Relaxed structures: AlHfN2F

Films of AlHfN2F with (11-20) faces were cut to different thicknesses. Each has the bulk's composition, and bare surfaces. Indices refer to the conventional cell of the ordered crystal (P-6m2). The in-plane lattice was held at the bulk's, and all atoms relaxed.

AlHfN2F (P-6m2), relaxed in PBE (Quantum ESPRESSO):
{"group": "P-6m2", "cell": {"a": 3.337, "c": 6.111}, "sites": [["Al", "1c", "1/3", "2/3", 0], ["F", "1e", "2/3", "1/3", 0], ["Hf", "1f", "2/3", "1/3", 0.5], ["N", "2h", "1/3", "2/3", 0.301]]}

The (11-20) surface of AlHfN2F (P-6m2), 6.6 Å film, relaxed in PBE (Quantum ESPRESSO):
20
Lattice="6.1112 0 0 0 5.7806 0 0 0 17.9867" pbc="T T F"
F 0 5.562 4.771
Al 0 0.521 6.319
Hf 3.056 5 6.463
N 1.689 0.791 6.916
N 4.422 0.791 6.916
N 1.717 3.693 7.341
N 4.394 3.693 7.341
Hf 3.056 2.069 7.796
Al 0 3.612 7.929
F 0 2.207 9.029
F 0 5.097 8.958
Al 0 0.722 10.058
Hf 3.056 4.959 10.191
N 1.717 0.803 10.645
N 4.394 0.803 10.645
N 1.689 3.682 11.071
N 4.422 3.682 11.071
Hf 3.056 2.11 11.524
Al 0 3.411 11.668
F 0 2.671 13.216

The (11-20) surface of AlHfN2F (P-6m2), 8.3 Å film, relaxed in PBE (Quantum ESPRESSO):
25
Lattice="6.1112 0 0 0 5.7806 0 0 0 19.6489" pbc="T T F"
F 0 4.961 5.192
Al 0 0.5 6.342
Hf 3.056 5.035 6.573
N 1.725 0.831 6.77
N 4.386 0.831 6.77
N 1.84 3.951 7.989
N 4.271 3.951 7.989
Hf 3.056 1.94 8.096
Al 0 3.854 8.145
F 0 2.133 8.449
N 1.859 0.916 9.824
N 4.252 0.916 9.824
Al 0 0.985 9.824
F 0 4.675 9.824
Hf 3.056 4.934 9.824
F 0 2.133 11.2
Al 0 3.854 11.504
Hf 3.056 1.94 11.553
N 1.84 3.951 11.66
N 4.271 3.951 11.66
N 1.725 0.831 12.879
N 4.386 0.831 12.879
Hf 3.056 5.035 13.076
Al 0 0.5 13.307
F 0 4.961 14.456

The (11-20) surface of AlHfN2F (P-6m2), 10.0 Å film, relaxed in PBE (Quantum ESPRESSO):
30
Lattice="6.1112 0 0 0 5.7806 0 0 0 21.3111" pbc="T T F"
F 0 5.29 4.896
Al 0 0.444 6.348
Hf 3.056 4.89 6.563
N 1.694 0.673 6.929
N 4.417 0.673 6.929
N 1.786 3.646 7.714
N 4.325 3.646 7.714
Hf 3.056 1.869 8.075
Al 0 3.697 8.064
F 0 5.064 9.245
F 0 2.734 9.601
Hf 3.056 4.921 9.885
Al 0 0.915 10.047
N 1.845 1 10.019
N 4.266 1 10.019
Al 0 3.806 11.264
N 1.845 3.891 11.292
N 4.266 3.891 11.292
Hf 3.056 2.031 11.426
F 0 5.624 11.71
F 0 2.174 12.066
Al 0 0.807 13.247
Hf 3.056 4.759 13.236
N 1.786 0.756 13.597
N 4.325 0.756 13.597
N 1.694 3.564 14.382
N 4.417 3.564 14.382
Hf 3.056 1.999 14.748
Al 0 3.335 14.963
F 0 2.399 16.415

The (11-20) surface of AlHfN2F (P-6m2), 11.6 Å film, relaxed in PBE (Quantum ESPRESSO):
35
Lattice="6.1112 0 0 0 5.7806 0 0 0 22.9734" pbc="T T F"
F 0 5.064 5.097
Al 0 0.515 6.324
Hf 3.056 5.02 6.563
N 1.714 0.823 6.805
N 4.397 0.823 6.805
N 1.839 3.911 7.922
N 4.273 3.911 7.922
Hf 3.056 1.931 8.092
Al 0 3.854 8.103
F 0 2.181 8.583
F 0 4.731 9.738
Al 0 0.938 9.833
Hf 3.056 4.876 9.845
N 1.849 0.907 9.887
N 4.262 0.907 9.887
Hf 3.056 1.911 11.487
F 0 1.981 11.487
Al 0 3.857 11.487
N 1.84 3.904 11.487
N 4.272 3.904 11.487
Al 0 0.938 13.141
N 1.849 0.907 13.086
N 4.262 0.907 13.086
Hf 3.056 4.876 13.128
F 0 4.731 13.236
F 0 2.181 14.39
Hf 3.056 1.931 14.882
Al 0 3.854 14.87
N 1.839 3.911 15.051
N 4.273 3.911 15.051
N 1.714 0.823 16.168
N 4.397 0.823 16.168
Hf 3.056 5.02 16.411
Al 0 0.515 16.65
F 0 5.064 17.876
